Monoclinic Na2In2S3Te from first principles

This crystal was modelled from Ag2In2S3Te (C2; itself a constructed crystal) by replacing Ag by Na.

PBEsol: plane-wave DFT (VASP), gave the structure
HSE06: hybrid DFT (VASP), relaxed for itself
PET-OMat-S: machine-learned potential, relaxed for itself

Computing times, on virtual CPUs of a shared Intel Xeon server
Method | k-points | One run
PBEsol (VASP) | 5×5×5 | 2.5 min on 1 CPU
r2SCAN (VASP) | 5×5×5 | 3 min on 2 CPUs
M06 (VASP) | 3×3×3 | 14 min on 6 CPUs
HSE06 (VASP) | 3×3×3 | 2.7 min on 16 CPUs
PET-OMat-S | n/a | under 1 s on 1 CPU
One run is the wall time to compute the 8-atom cell from scratch, at fixed geometry with those k-points, plus any analysis of its bands, orbitals and charges, which differs between methods. Semilocal runs correct the energies, forces and stresses of HSE06 (VASP) for a coarse k-mesh, and a single run's time leaves them out.

The cell's proportions changed by 30% as it relaxed. Spin-orbit coupling is left out of the properties listed below, though the crystal holds Te. The formation energy's elemental references include the S8 molecule. The HSE06 k-mesh is coarse, which can put its gap about 0.05 eV off.

The crystal is monoclinic (C2). Its primitive cell in fractional coordinates:
a, b, c = 6.821, 6.821, 6.78 Å; α, β, γ = 117.38°, 117.38°, 57.56°
S 0.7446 0.2554 0.5
S 0.032 0.4664 0.2954
S 0.5336 0.968 0.7046
Na 0.1431 0.1658 0.8758
Na 0.8342 0.8569 0.1242
In 0.6631 0.5955 0.3908
In 0.4045 0.3369 0.6092
Te 0.2909 0.7091 0

Na has 3 S at 2.74 to 2.80 and 1 Te at 3.11 Å; In has 3 S at 2.46 to 2.47 and 1 Te at 2.77 Å.

Band gap (eV): PBEsol gives 1.73, HSE06 gives 2.75
Formation energy (eV/atom): PBEsol gives −0.770, HSE06 gives −0.905, PET-OMat-S gives −0.805
Volume per atom (Å³): PBEsol gives 28.33, HSE06 gives 28.97, PET-OMat-S gives 30.02
Mean static permittivity: PBEsol gives 8.9
Bulk modulus (GPa): PBEsol gives 25, PET-OMat-S gives 26
Harmonic-mean electron mass (m_e): PBEsol gives 0.235, HSE06 gives 0.265

In PBEsol the gap is direct; the valence edge is mainly S p and Te p.

At 0 K, PBEsol finds no imaginary vibration at the zone centre.